Relaxed structures: Fm-3m Au(100) on I4/mcm RbN3(112)

6 cells of Au(100) on 1 of RbN3(112), with [011] along [11-1]; the film is strained by +1.4% and −1.1% in the plane and −0.4% along its normal. The learned potential PET-MAD placed the film on the substrate, for up to three pairs of terminations. DFT then relaxed up to 6 Å on each side of the interface, with the rest of the substrate held and the rest of the film rigid, and the same atoms of each slab alone.

The interface (Au36N42Rb14), relaxed in r2SCAN+rVV10:
92
Lattice="5.7528 0 0 0 8.8459 0 0 0 44.8" pbc="T T F"
N 0.121 6.641 7
Rb 1.945 4.462 7.428
Rb 1.946 8.815 7.43
N 4.842 1.039 7.527
N 4.845 2.215 7.519
N 4.847 3.392 7.506
N 4.859 6.641 7.577
N 3.833 6.64 8.162
N 2.268 2.215 9.438
N 1.407 2.217 10.239
Rb 4.298 4.433 10.303
N 1.424 5.455 10.283
N 1.422 6.631 10.274
N 1.418 7.806 10.273
Rb 4.293 8.84 10.308
N 0.549 2.216 11.042
N 4.706 6.634 12.399
Rb 0.92 0 13.155
N 3.797 1.029 13.155
N 3.797 2.212 13.155
N 3.797 3.394 13.155
Rb 0.92 4.423 13.155
N 3.797 6.634 13.155
N 2.887 6.634 13.912
N 1.306 2.212 15.227
Rb 3.273 0 15.984
N 0.396 2.212 15.984
Rb 3.273 4.423 15.984
N 0.396 5.452 15.984
N 0.396 6.634 15.984
N 0.396 7.817 15.984
N 5.239 2.212 16.74
N 3.658 6.634 18.056
Rb 5.625 0 18.812
N 2.748 1.029 18.812
N 2.748 2.212 18.812
N 2.748 3.394 18.812
Rb 5.625 4.423 18.812
N 2.748 6.634 18.812
N 1.839 6.634 19.569
N 0.271 2.209 20.896
N 5.124 2.207 21.656
Rb 2.236 4.417 21.68
N 5.108 5.451 21.659
N 5.106 6.628 21.656
N 5.104 7.806 21.653
Rb 2.234 8.844 21.681
N 4.224 2.205 22.414
N 2.67 6.627 23.843
Rb 4.625 -0.001 24.502
N 1.707 1.019 24.488
N 1.705 2.197 24.47
N 1.701 3.376 24.475
Rb 4.622 4.405 24.505
N 1.688 6.626 24.484
N 0.686 6.624 25.106
Au 0.698 6.619 27.457
Au 3.561 0.74 27.627
Au 0.694 0.762 27.561
Au 0.694 3.635 27.561
Au 3.56 3.656 27.627
Au 3.571 6.621 27.582
Au 2.124 2.198 29.625
Au 5.01 2.198 29.612
Au 2.11 5.166 29.564
Au 5.028 5.166 29.556
Au 2.11 8.076 29.563
Au 5.028 8.076 29.555
Au 0.688 0.714 31.628
Au 3.568 0.701 31.614
Au 0.688 3.682 31.628
Au 3.567 3.695 31.614
Au 0.689 6.621 31.628
Au 3.568 6.621 31.615
Au 2.126 2.197 33.65
Au 5.003 2.197 33.65
Au 2.126 5.145 33.65
Au 5.003 5.145 33.65
Au 2.126 8.094 33.65
Au 5.003 8.094 33.65
Au 0.684 0.715 35.709
Au 3.561 0.715 35.709
Au 0.684 3.664 35.709
Au 3.561 3.664 35.709
Au 0.684 6.613 35.709
Au 3.561 6.613 35.709
Au 2.125 2.191 37.739
Au 5.001 2.191 37.739
Au 2.125 5.139 37.739
Au 5.001 5.139 37.739
Au 2.125 8.088 37.739
Au 5.001 8.088 37.739

The strained slab of Fm-3m Au(100) alone (Au36), relaxed in r2SCAN+rVV10:
36
Lattice="5.7528 0 0 0 8.8459 0 0 0 24" pbc="T T F"
Au 0.69 0.725 6.939
Au 3.567 0.724 6.939
Au 0.689 3.671 6.939
Au 3.565 3.671 6.939
Au 0.69 6.621 6.939
Au 3.566 6.62 6.939
Au 2.126 2.197 8.947
Au 5.002 2.198 8.947
Au 2.125 5.146 8.946
Au 5.001 5.146 8.946
Au 2.126 8.095 8.946
Au 5.002 8.095 8.945
Au 0.686 0.723 10.99
Au 3.562 0.724 10.99
Au 0.685 3.673 10.99
Au 3.562 3.673 10.99
Au 0.686 6.621 10.989
Au 3.562 6.621 10.989
Au 2.123 2.198 13.026
Au 4.999 2.198 13.026
Au 2.123 5.146 13.026
Au 4.999 5.146 13.026
Au 2.123 8.095 13.026
Au 4.999 8.095 13.026
Au 0.68 0.716 15.085
Au 3.557 0.716 15.085
Au 0.68 3.665 15.085
Au 3.557 3.665 15.085
Au 0.68 6.614 15.085
Au 3.557 6.614 15.085
Au 2.121 2.192 17.115
Au 4.997 2.192 17.115
Au 2.121 5.14 17.115
Au 4.997 5.14 17.115
Au 2.121 8.089 17.115
Au 4.997 8.089 17.115
